Relaxed structures from a DFT study of B on S's site in free-standing monolayer 2H-MoS2

They can include metastable forms and reference structures, such as a clean host or a free molecule. Learned potentials proposed many of the starting structures, and made any amorphous part.

A slab (BMo36S71, charge -1), relaxed in r2SCAN+rVV10:
108
Lattice="19.0338 0 0 -9.5169 16.4837 0 0 0 19" pbc="T T F"
S 0.001 1.831 7.904
S 3.224 1.813 7.905
S 15.811 1.813 7.905
S -1.596 4.632 7.905
S 1.596 4.632 7.905
S -7.889 15.532 7.905
S 7.89 15.532 7.905
S 6.364 1.827 7.967
S 9.517 1.829 7.983
S 12.671 1.827 7.967
S 4.766 4.582 7.963
S 7.934 4.578 7.982
S 11.1 4.578 7.982
S 14.269 4.582 7.963
S -3.177 7.344 7.967
S 3.178 7.344 7.967
S 6.346 7.329 7.982
S 9.517 7.326 7.988
S 12.688 7.329 7.982
S 0 7.353 7.956
S -4.756 10.074 7.983
S -1.585 10.082 7.978
S 1.586 10.082 7.978
S 4.757 10.074 7.983
S 7.929 10.07 7.982
S 11.105 10.07 7.982
S -6.331 12.806 7.967
S -3.164 12.816 7.978
S 0 12.82 7.982
S 3.164 12.816 7.978
S 6.331 12.806 7.967
S 9.517 12.812 7.963
S -4.735 15.554 7.956
S -1.578 15.563 7.978
S 1.578 15.563 7.978
S 4.735 15.554 7.956
Mo 1.631 2.773 9.418
Mo 17.404 2.773 9.418
Mo 9.517 16.432 9.418
Mo 4.763 2.736 9.502
Mo 7.931 2.744 9.536
Mo 11.103 2.744 9.536
Mo 14.272 2.736 9.502
Mo -3.164 5.503 9.502
Mo 0 5.503 9.485
Mo 3.165 5.503 9.502
Mo 6.343 5.493 9.531
Mo 9.517 5.493 9.541
Mo 12.691 5.493 9.531
Mo -4.756 8.243 9.536
Mo -1.586 8.248 9.525
Mo 1.587 8.248 9.525
Mo 4.757 8.243 9.536
Mo 7.93 8.242 9.54
Mo 11.105 8.242 9.541
Mo -6.342 10.99 9.536
Mo -3.169 10.99 9.538
Mo 0 10.991 9.538
Mo 3.17 10.99 9.538
Mo 6.342 10.99 9.536
Mo 9.517 10.991 9.531
Mo -7.919 13.738 9.502
Mo -4.753 13.732 9.525
Mo -1.584 13.735 9.538
Mo 1.585 13.735 9.538
Mo 4.754 13.732 9.525
Mo 7.919 13.738 9.502
Mo -6.337 16.479 9.485
Mo -3.166 16.48 9.525
Mo 0 16.48 9.538
Mo 3.167 16.48 9.525
Mo 6.338 16.479 9.485
B 0.001 1.831 10.367
S 3.129 1.83 11.033
S 15.906 1.83 11.033
S -1.563 4.541 11.033
S 1.564 4.541 11.033
S -7.952 15.606 11.033
S 7.952 15.606 11.033
S 6.332 1.828 11.08
S 9.517 1.829 11.093
S 12.703 1.828 11.08
S 4.74 4.568 11.064
S 7.925 4.576 11.092
S 11.11 4.576 11.092
S 14.294 4.568 11.064
S -3.163 7.315 11.08
S 0 7.312 11.066
S 3.163 7.316 11.08
S 6.34 7.322 11.092
S 9.517 7.326 11.096
S 12.695 7.322 11.092
S -4.756 10.074 11.093
S -1.584 10.069 11.091
S 1.585 10.069 11.091
S 4.757 10.074 11.093
S 7.932 10.08 11.092
S 11.102 10.08 11.092
S -6.348 12.833 11.08
S -3.174 12.823 11.091
S 0 12.82 11.095
S 3.175 12.823 11.091
S 6.349 12.833 11.08
S 9.517 12.841 11.064
S -4.77 15.575 11.066
S -1.589 15.568 11.091
S 1.59 15.568 11.091
S 4.771 15.575 11.066

A slab (BMo36S71, charge -1), relaxed in HSE06:
108
Lattice="18.902 0 0 -9.451 16.3696 0 0 0 19" pbc="T T F"
S 0.001 1.818 7.913
S 3.205 1.801 7.912
S 15.698 1.8 7.91
S -1.586 4.603 7.91
S 1.586 4.603 7.912
S -7.833 15.422 7.913
S 7.833 15.422 7.912
S 6.32 1.814 7.977
S 9.451 1.816 7.993
S 12.582 1.814 7.975
S 7.879 4.547 7.993
S 11.023 4.547 7.992
S 4.733 4.551 7.975
S 14.169 4.552 7.972
S -3.156 7.295 7.975
S 0 7.302 7.966
S 3.156 7.295 7.976
S 6.303 7.278 7.993
S 9.451 7.275 7.998
S 12.599 7.279 7.992
S -4.724 10.005 7.993
S -1.575 10.013 7.987
S 1.575 10.013 7.987
S 4.724 10.005 7.993
S 7.874 10.001 7.993
S 11.028 10.001 7.993
S -6.287 12.717 7.977
S -3.142 12.728 7.988
S 0 12.732 7.993
S 3.142 12.727 7.987
S 6.287 12.717 7.976
S 9.451 12.723 7.975
S -4.703 15.447 7.968
S 4.703 15.447 7.966
S -1.568 15.455 7.988
S 1.567 15.455 7.987
Mo 1.623 2.755 9.416
Mo 17.281 2.754 9.413
Mo 9.452 16.315 9.417
Mo 4.73 2.717 9.505
Mo 7.876 2.726 9.538
Mo 11.026 2.726 9.537
Mo 14.172 2.717 9.502
Mo -3.143 5.466 9.502
Mo 0 5.463 9.484
Mo 3.143 5.466 9.503
Mo 6.3 5.456 9.533
Mo 9.451 5.455 9.543
Mo 12.603 5.456 9.532
Mo -4.723 8.186 9.537
Mo -1.576 8.191 9.526
Mo 1.576 8.191 9.526
Mo 4.724 8.186 9.538
Mo 7.875 8.185 9.543
Mo 11.028 8.185 9.543
Mo -6.298 10.914 9.538
Mo -3.148 10.914 9.54
Mo 0 10.915 9.539
Mo 3.148 10.914 9.54
Mo 6.298 10.914 9.538
Mo 9.451 10.914 9.534
Mo -7.864 13.643 9.505
Mo -4.721 13.638 9.528
Mo -1.574 13.64 9.54
Mo 1.574 13.64 9.539
Mo 4.721 13.637 9.526
Mo 7.864 13.642 9.504
Mo -6.295 16.367 9.486
Mo -3.145 16.367 9.527
Mo 0 16.367 9.54
Mo 3.145 16.367 9.525
Mo 6.295 16.367 9.484
B 0.002 1.818 10.365
S 3.106 1.819 11.027
S 15.796 1.82 11.024
S -1.554 4.508 11.024
S 1.553 4.51 11.025
S -7.898 15.499 11.027
S 7.897 15.497 11.025
S 6.287 1.816 11.075
S 9.452 1.817 11.087
S 12.616 1.816 11.072
S 4.707 4.537 11.058
S 7.87 4.545 11.086
S 11.033 4.544 11.085
S 14.195 4.536 11.056
S -3.141 7.264 11.073
S 0 7.259 11.058
S 3.141 7.265 11.074
S 6.295 7.271 11.086
S 9.451 7.275 11.09
S 12.607 7.271 11.085
S -4.724 10.004 11.087
S -1.573 9.999 11.084
S 1.574 10 11.085
S 4.724 10.004 11.087
S 7.877 10.01 11.086
S 11.025 10.01 11.086
S -6.305 12.744 11.075
S -3.153 12.735 11.085
S 0 12.732 11.088
S 3.153 12.735 11.084
S 6.305 12.745 11.074
S 9.451 12.753 11.058
S -4.74 15.469 11.06
S -1.579 15.461 11.085
S 1.58 15.461 11.084
S 4.74 15.469 11.057

A slab (BMo36S71, charge -2, net moment 1 μB), relaxed in r2SCAN+rVV10:
108
Lattice="19.0338 0 0 -9.5169 16.4837 0 0 0 19" pbc="T T F"
S 0.002 1.831 7.865
S 3.197 1.815 7.962
S 6.354 1.824 8.009
S 9.517 1.827 8.022
S 12.681 1.824 8.008
S 15.839 1.815 7.962
S -1.584 4.607 7.962
S 1.585 4.606 7.963
S 4.76 4.579 8.004
S 7.932 4.575 8.021
S 11.103 4.575 8.02
S 14.275 4.579 8.003
S -3.17 7.337 8.008
S 0 7.343 7.999
S 3.171 7.337 8.009
S 6.343 7.328 8.021
S 9.517 7.326 8.025
S 12.692 7.328 8.02
S -4.754 10.075 8.021
S -1.584 10.081 8.019
S 1.585 10.081 8.019
S 4.755 10.075 8.022
S 7.928 10.074 8.021
S 11.106 10.074 8.02
S -6.333 12.816 8.009
S -3.164 12.818 8.019
S 0 12.82 8.023
S 3.165 12.818 8.019
S 6.334 12.816 8.008
S 9.517 12.82 8.004
S -7.906 15.556 7.964
S -4.743 15.559 8
S -1.58 15.562 8.02
S 1.581 15.562 8.019
S 4.744 15.559 8
S 7.906 15.555 7.964
Mo 0 0.034 9.481
Mo -1.556 2.731 9.478
Mo 1.559 2.729 9.479
Mo 4.757 2.74 9.547
Mo 14.279 2.74 9.546
Mo -3.165 5.496 9.546
Mo 0 5.498 9.534
Mo 3.166 5.496 9.546
Mo -7.926 13.741 9.546
Mo 7.926 13.74 9.547
Mo -6.341 16.482 9.534
Mo 6.342 16.481 9.534
Mo 7.929 2.741 9.574
Mo 11.106 2.742 9.574
Mo 6.34 5.491 9.569
Mo 9.517 5.491 9.577
Mo 12.694 5.492 9.568
Mo -4.752 8.242 9.573
Mo -1.583 8.246 9.566
Mo 1.583 8.246 9.567
Mo 4.753 8.242 9.574
Mo 7.929 8.243 9.577
Mo 11.106 8.243 9.577
Mo -6.341 10.994 9.574
Mo -3.169 10.99 9.577
Mo 0 10.991 9.578
Mo 3.169 10.991 9.577
Mo 6.341 10.994 9.574
Mo 9.517 10.994 9.569
Mo -4.753 13.737 9.567
Mo -1.584 13.735 9.578
Mo 1.585 13.735 9.578
Mo 4.754 13.737 9.567
Mo -3.17 16.479 9.567
Mo 0 16.479 9.578
Mo 3.171 16.479 9.567
B 0.002 1.831 10.64
S 3.117 1.834 11.081
S 6.327 1.828 11.121
S 9.518 1.829 11.131
S 12.709 1.828 11.12
S 15.919 1.834 11.079
S -1.56 4.529 11.079
S 1.561 4.528 11.079
S 4.738 4.566 11.106
S 7.924 4.575 11.129
S 11.111 4.575 11.128
S 14.297 4.566 11.106
S -3.16 7.312 11.12
S 0 7.308 11.112
S 3.16 7.311 11.12
S 6.338 7.321 11.128
S 9.518 7.326 11.131
S 12.696 7.321 11.128
S -4.756 10.074 11.13
S -1.584 10.069 11.131
S 1.585 10.069 11.131
S 4.757 10.074 11.131
S 7.931 10.081 11.128
S 11.103 10.081 11.128
S -6.35 12.837 11.121
S -3.174 12.823 11.131
S 0.001 12.82 11.135
S 3.175 12.824 11.131
S 6.351 12.837 11.12
S 9.517 12.844 11.107
S -7.961 15.615 11.079
S -4.774 15.576 11.113
S -1.59 15.568 11.132
S 1.591 15.568 11.131
S 4.774 15.577 11.112
S 7.961 15.613 11.08

A slab (BMo36S71, net moment 1 μB), relaxed in HSE06:
108
Lattice="18.902 0 0 -9.451 16.3696 0 0 0 19" pbc="T T F"
S 3.187 1.812 7.936
S 15.708 1.815 7.933
S -1.592 4.623 7.905
S 1.588 4.585 7.932
S -7.816 15.407 7.904
S 7.846 15.422 7.929
S 0.001 1.82 7.962
S 6.314 1.817 7.989
S 9.449 1.818 8
S 12.584 1.818 7.987
S 4.727 4.548 7.99
S 7.872 4.545 8
S 11.015 4.546 7.996
S 14.16 4.555 7.977
S -3.162 7.301 7.974
S 0.001 7.301 7.973
S 3.155 7.288 7.987
S 6.298 7.273 7.999
S 9.444 7.271 7.999
S 12.592 7.277 7.99
S -4.724 10.004 7.987
S -1.572 10.016 7.986
S 1.579 10.013 7.993
S 4.723 10.002 7.998
S 7.869 9.994 7.994
S 11.024 9.994 7.989
S -6.284 12.708 7.973
S -3.139 12.729 7.986
S 0.006 12.736 7.996
S 3.15 12.732 7.996
S 6.29 12.716 7.985
S 9.45 12.712 7.975
S -4.702 15.449 7.974
S -1.565 15.459 7.994
S 1.575 15.46 7.997
S 4.716 15.455 7.985
Mo 17.272 2.806 9.438
Mo 9.486 16.279 9.434
Mo 9.454 -0.001 9.547
Mo 12.603 0.004 9.539
Mo 15.757 0.002 9.507
Mo 4.726 2.716 9.524
Mo 7.874 2.726 9.547
Mo 11.023 2.728 9.545
Mo 14.169 2.728 9.517
Mo 1.62 2.76 9.455
Mo -3.156 5.476 9.507
Mo -0.018 5.461 9.493
Mo 3.14 5.464 9.523
Mo 6.295 5.453 9.545
Mo 9.446 5.454 9.548
Mo 12.595 5.459 9.535
Mo -4.73 8.189 9.534
Mo -1.58 8.194 9.526
Mo 1.576 8.191 9.533
Mo 4.723 8.185 9.546
Mo 7.871 8.181 9.547
Mo 11.022 8.182 9.542
Mo -3.148 10.914 9.537
Mo 0.002 10.916 9.541
Mo 3.151 10.916 9.546
Mo 6.299 10.91 9.544
Mo 9.45 10.905 9.534
Mo 12.603 10.907 9.534
Mo -7.862 13.625 9.505
Mo -4.72 13.633 9.526
Mo -1.572 13.641 9.542
Mo 1.579 13.643 9.546
Mo 4.729 13.641 9.538
Mo 7.871 13.633 9.514
Mo -6.306 16.351 9.495
Mo -3.145 16.368 9.535
B -0.096 1.754 10.342
S 3.108 1.805 11.039
S 15.79 1.835 11.042
S -1.572 4.546 11.05
S 1.542 4.521 11.04
S -7.878 15.462 11.049
S 7.908 15.482 11.042
S 6.291 1.813 11.086
S 9.451 1.818 11.096
S 12.612 1.823 11.086
S 4.707 4.537 11.077
S 7.869 4.544 11.096
S 11.027 4.548 11.092
S 14.183 4.55 11.066
S -3.15 7.277 11.073
S -0.007 7.265 11.062
S 3.141 7.271 11.085
S 6.295 7.271 11.095
S 9.449 7.274 11.094
S 12.601 7.275 11.086
S -4.725 10.004 11.084
S -1.575 10.002 11.084
S 1.573 10.003 11.089
S 4.725 10.004 11.094
S 7.877 10.004 11.09
S 11.026 10.004 11.085
S -6.3 12.731 11.073
S -3.152 12.732 11.085
S 0.001 12.732 11.091
S 3.157 12.736 11.093
S 6.31 12.738 11.084
S 9.456 12.735 11.064
S -4.738 15.459 11.063
S -1.577 15.459 11.09
S 1.583 15.463 11.093
S 4.745 15.471 11.074

A slab (BMo36S71, charge +1), relaxed in rev-vdW-DF2:
108
Lattice="19.0201 0 0 -9.5101 16.4719 0 0 0 19" pbc="T T F"
S 3.195 1.844 7.936
S 15.816 1.832 7.935
S 1.61 4.595 7.931
S -1.604 4.656 7.878
S -3.184 7.347 7.95
S -6.324 12.786 7.948
S -7.862 15.5 7.876
S 7.903 15.525 7.928
S 0.004 1.834 7.98
S 6.348 1.834 7.979
S 9.507 1.832 7.982
S 12.664 1.833 7.973
S 4.757 4.576 7.987
S 7.919 4.574 7.985
S 11.08 4.574 7.976
S 14.243 4.587 7.956
S 0.007 7.339 7.957
S 3.178 7.327 7.977
S 6.336 7.315 7.984
S 9.499 7.314 7.976
S 12.667 7.323 7.963
S -4.753 10.067 7.957
S -1.579 10.078 7.958
S 1.594 10.074 7.972
S 4.754 10.063 7.98
S 7.916 10.053 7.973
S 11.092 10.053 7.962
S -3.157 12.812 7.959
S 0.01 12.818 7.973
S 3.176 12.815 7.979
S 6.333 12.795 7.969
S 9.509 12.785 7.953
S -4.736 15.555 7.958
S -1.575 15.561 7.974
S 1.591 15.561 7.981
S 4.752 15.556 7.979
Mo 6.346 0.001 9.539
Mo 9.515 0.002 9.549
Mo 12.685 0.01 9.548
Mo 15.859 0.004 9.527
Mo 4.753 2.734 9.546
Mo 11.09 2.747 9.549
Mo 1.629 2.78 9.495
Mo 14.255 2.753 9.527
Mo -1.644 2.864 9.46
Mo -3.183 5.51 9.508
Mo -0.02 5.481 9.497
Mo 3.16 5.496 9.545
Mo 12.67 5.497 9.534
Mo -1.589 8.246 9.522
Mo 1.589 8.242 9.537
Mo 7.922 8.231 9.549
Mo 11.088 8.232 9.537
Mo 14.258 8.242 9.527
Mo -3.168 10.983 9.528
Mo 0.003 10.984 9.537
Mo 3.174 10.985 9.548
Mo 6.339 10.975 9.547
Mo 9.51 10.968 9.531
Mo 12.682 10.972 9.526
Mo -4.749 13.719 9.522
Mo -1.581 13.728 9.538
Mo 1.591 13.73 9.547
Mo 4.766 13.726 9.546
Mo 7.926 13.712 9.523
Mo 11.105 13.704 9.506
Mo -9.444 16.357 9.453
Mo -6.358 16.458 9.499
Mo 7.926 2.744 9.554
Mo 6.336 5.489 9.556
Mo 9.504 5.49 9.55
Mo 4.755 8.237 9.553
B -0.153 1.731 10.336
S 3.128 1.812 11.074
S 6.339 1.821 11.116
S 9.512 1.829 11.122
S 12.686 1.841 11.115
S 15.879 1.857 11.075
S -1.589 4.595 11.09
S 1.548 4.555 11.077
S 4.745 4.571 11.115
S 7.923 4.574 11.124
S 11.095 4.579 11.114
S 14.262 4.59 11.091
S -3.173 7.33 11.088
S -0.008 7.308 11.082
S 3.162 7.327 11.114
S 6.338 7.32 11.123
S 9.509 7.32 11.116
S 12.678 7.325 11.103
S -4.754 10.067 11.098
S -1.586 10.066 11.099
S 1.582 10.068 11.11
S 4.755 10.069 11.12
S 7.928 10.064 11.112
S 11.097 10.063 11.102
S -6.335 12.804 11.087
S -3.171 12.811 11.099
S 0 12.811 11.11
S 3.177 12.816 11.116
S 6.353 12.811 11.112
S 9.521 12.801 11.088
S -7.914 15.542 11.087
S -4.771 15.556 11.083
S -1.585 15.553 11.111
S 1.593 15.56 11.117
S 4.773 15.566 11.106
S 7.962 15.564 11.074

A slab (BMo36S71, net moment 1 μB), relaxed in rev-vdW-DF2:
108
Lattice="19.0201 0 0 -9.5101 16.4719 0 0 0 19" pbc="T T F"
S 0.003 1.832 7.929
S 3.206 1.826 7.914
S 15.811 1.822 7.918
S -1.598 4.642 7.888
S 1.6 4.61 7.913
S -7.873 15.513 7.888
S 7.897 15.527 7.916
S 6.353 1.83 7.965
S 9.509 1.83 7.975
S 12.664 1.83 7.964
S 4.758 4.577 7.967
S 7.923 4.575 7.977
S 11.087 4.575 7.972
S 14.252 4.582 7.954
S -3.18 7.342 7.952
S 0.003 7.343 7.95
S 3.176 7.333 7.965
S 6.338 7.319 7.976
S 9.505 7.318 7.975
S 12.673 7.323 7.966
S -4.753 10.067 7.964
S -1.582 10.076 7.962
S 1.589 10.074 7.968
S 4.754 10.065 7.975
S 7.92 10.059 7.972
S 11.094 10.059 7.966
S -6.326 12.792 7.952
S -3.16 12.809 7.962
S 0.005 12.815 7.971
S 3.169 12.811 7.972
S 6.331 12.798 7.963
S 9.509 12.796 7.953
S -4.734 15.548 7.951
S -1.576 15.557 7.969
S 1.584 15.557 7.973
S 4.743 15.55 7.962
Mo 17.391 2.815 9.443
Mo 9.546 16.398 9.442
Mo 6.345 -0.001 9.531
Mo 9.512 0 9.543
Mo 12.68 0.003 9.536
Mo 15.849 -0.001 9.509
Mo 4.756 2.734 9.522
Mo 7.925 2.743 9.544
Mo 11.093 2.745 9.542
Mo 14.26 2.744 9.515
Mo 1.628 2.772 9.457
Mo -3.172 5.504 9.506
Mo -0.013 5.492 9.493
Mo 3.161 5.497 9.522
Mo 6.336 5.488 9.542
Mo 9.507 5.489 9.544
Mo 12.676 5.493 9.532
Mo -4.758 8.239 9.531
Mo -1.587 8.244 9.523
Mo 1.587 8.241 9.531
Mo 4.753 8.237 9.543
Mo 7.922 8.234 9.544
Mo 11.093 8.234 9.539
Mo -6.338 10.977 9.531
Mo -3.168 10.983 9.532
Mo 0.001 10.984 9.536
Mo 3.171 10.983 9.542
Mo 6.339 10.979 9.541
Mo 9.51 10.977 9.532
Mo -7.915 13.717 9.506
Mo -4.75 13.721 9.523
Mo -1.582 13.727 9.537
Mo 1.587 13.728 9.542
Mo 4.758 13.725 9.536
Mo 7.921 13.722 9.515
Mo -6.345 16.46 9.493
B -0.077 1.782 10.386
S 3.129 1.819 11.059
S 6.332 1.825 11.103
S 9.511 1.829 11.112
S 12.69 1.834 11.103
S 15.887 1.842 11.061
S 1.554 4.547 11.06
S -1.576 4.569 11.07
S 4.74 4.567 11.094
S 7.92 4.573 11.112
S 11.098 4.576 11.108
S 14.273 4.577 11.085
S -3.167 7.32 11.09
S -0.005 7.309 11.08
S 3.162 7.317 11.102
S 6.336 7.318 11.112
S 9.509 7.32 11.111
S 12.682 7.321 11.103
S -4.754 10.067 11.101
S -1.585 10.065 11.1
S 1.583 10.065 11.106
S 4.754 10.067 11.112
S 7.927 10.068 11.107
S 11.096 10.068 11.103
S -6.34 12.814 11.09
S -3.171 12.812 11.101
S 0 12.812 11.107
S 3.174 12.815 11.109
S 6.348 12.818 11.102
S 9.515 12.817 11.084
S -7.927 15.567 11.07
S -4.767 15.558 11.081
S -1.587 15.555 11.106
S 1.59 15.559 11.109
S 4.768 15.564 11.094
S 7.954 15.582 11.062

A slab (BMo36S71, charge -1), relaxed in rev-vdW-DF2:
108
Lattice="19.0201 0 0 -9.5101 16.4719 0 0 0 19" pbc="T T F"
S 0 1.83 7.889
S 3.219 1.812 7.899
S 15.801 1.812 7.899
S -1.593 4.627 7.899
S 1.593 4.627 7.899
S 0 7.348 7.948
S -7.884 15.524 7.899
S -4.732 15.543 7.948
S 4.732 15.543 7.948
S 7.884 15.524 7.899
S 6.358 1.826 7.959
S 9.51 1.828 7.975
S 12.662 1.826 7.959
S 4.761 4.579 7.956
S 7.928 4.575 7.974
S 11.092 4.575 7.974
S 14.259 4.579 7.956
S -3.175 7.339 7.959
S 3.175 7.339 7.959
S 6.341 7.323 7.974
S 9.51 7.321 7.98
S 12.679 7.323 7.974
S -4.753 10.067 7.975
S -1.585 10.076 7.969
S 1.585 10.076 7.969
S 4.753 10.067 7.975
S 7.923 10.064 7.974
S 11.097 10.064 7.974
S -6.327 12.798 7.959
S -3.162 12.807 7.969
S 0 12.811 7.973
S 3.162 12.807 7.969
S 6.327 12.798 7.959
S 9.51 12.805 7.956
S -1.577 15.552 7.969
S 1.577 15.552 7.969
Mo 1.625 2.768 9.424
Mo 17.395 2.768 9.424
Mo 9.51 16.425 9.424
Mo 4.757 2.733 9.507
Mo 7.925 2.742 9.54
Mo 11.095 2.742 9.54
Mo 14.263 2.733 9.506
Mo -3.161 5.499 9.506
Mo 0 5.5 9.489
Mo 3.161 5.499 9.506
Mo 6.338 5.489 9.535
Mo 9.51 5.489 9.545
Mo 12.682 5.489 9.535
Mo -4.752 8.237 9.54
Mo -1.585 8.243 9.529
Mo 1.585 8.243 9.529
Mo 4.752 8.237 9.54
Mo 7.924 8.237 9.544
Mo 11.097 8.237 9.544
Mo -6.337 10.983 9.54
Mo -3.167 10.983 9.541
Mo 0 10.983 9.541
Mo 3.167 10.983 9.541
Mo 6.337 10.983 9.54
Mo 9.51 10.984 9.535
Mo -7.913 13.731 9.506
Mo -4.749 13.723 9.529
Mo -1.583 13.726 9.541
Mo 1.583 13.726 9.541
Mo 4.749 13.723 9.529
Mo 7.913 13.731 9.506
Mo -6.332 16.467 9.489
Mo -3.164 16.469 9.529
Mo 0 16.469 9.542
Mo 3.164 16.469 9.529
Mo 6.332 16.467 9.489
B 0 1.83 10.402
S 15.896 1.828 11.05
S 1.56 4.538 11.05
S -7.946 15.597 11.05
S 7.946 15.597 11.05
S 3.125 1.828 11.05
S 6.326 1.827 11.096
S 9.51 1.828 11.109
S 12.694 1.827 11.096
S -1.56 4.537 11.05
S 4.735 4.564 11.08
S 7.919 4.573 11.107
S 11.102 4.573 11.107
S 14.285 4.564 11.08
S -3.16 7.31 11.096
S 0 7.307 11.082
S 3.16 7.31 11.096
S 6.334 7.317 11.107
S 9.51 7.321 11.111
S 12.686 7.317 11.107
S -4.753 10.067 11.109
S -1.583 10.063 11.107
S 1.583 10.063 11.107
S 4.753 10.067 11.109
S 7.926 10.073 11.107
S 11.094 10.073 11.107
S -6.344 12.825 11.096
S -3.172 12.814 11.107
S 0 12.811 11.11
S 3.172 12.814 11.107
S 6.344 12.825 11.096
S 9.51 12.834 11.08
S -4.767 15.564 11.082
S -1.589 15.557 11.107
S 1.589 15.557 11.107
S 4.767 15.564 11.082
